Relaxed crystal structures

CrTi2N4 (Fd-3m), relaxed in r2SCAN:
{"group": "Fd-3m", "origin": 2, "cell": {"a": 8.364}, "sites": [["Cr", "8a", 0.125, 0.125, 0.125], ["Ti", "16d", 0.5, 0.5, 0.5], ["N", "32e", 0.2538, 0.2538, 0.2538]]}

Ti2V3N5 (C2/m), relaxed in r2SCAN:
{"group": "C2/m", "cell": {"a": 9.329, "b": 4.236, "c": 6.603, "beta": 134.93}, "sites": [["Ti", "4i", 0.4067, 0, 0.2018], ["V", "2a", 0, 0, 0], ["V", "4i", 0.8079, 0, 0.4064], ["N", "2b", 0, 0.5, 0], ["N", "4i", 0.8976, 0, 0.1925], ["N", "4i", 0.3002, 0, 0.3991]]}

Ti2V3N5 (C2/m), relaxed in r2SCAN:
{"group": "C2/m", "cell": {"a": 9.803, "b": 2.948, "c": 7.25, "beta": 118.5}, "sites": [["Ti", "4i", 0.8032, 0, 0.2073], ["V", "2a", 0, 0, 0], ["V", "4i", 0.5968, 0, 0.3917], ["N", "2c", 0, 0, 0.5], ["N", "4i", 0.7979, 0, 0.6981], ["N", "4i", 0.6038, 0, 0.9046]]}
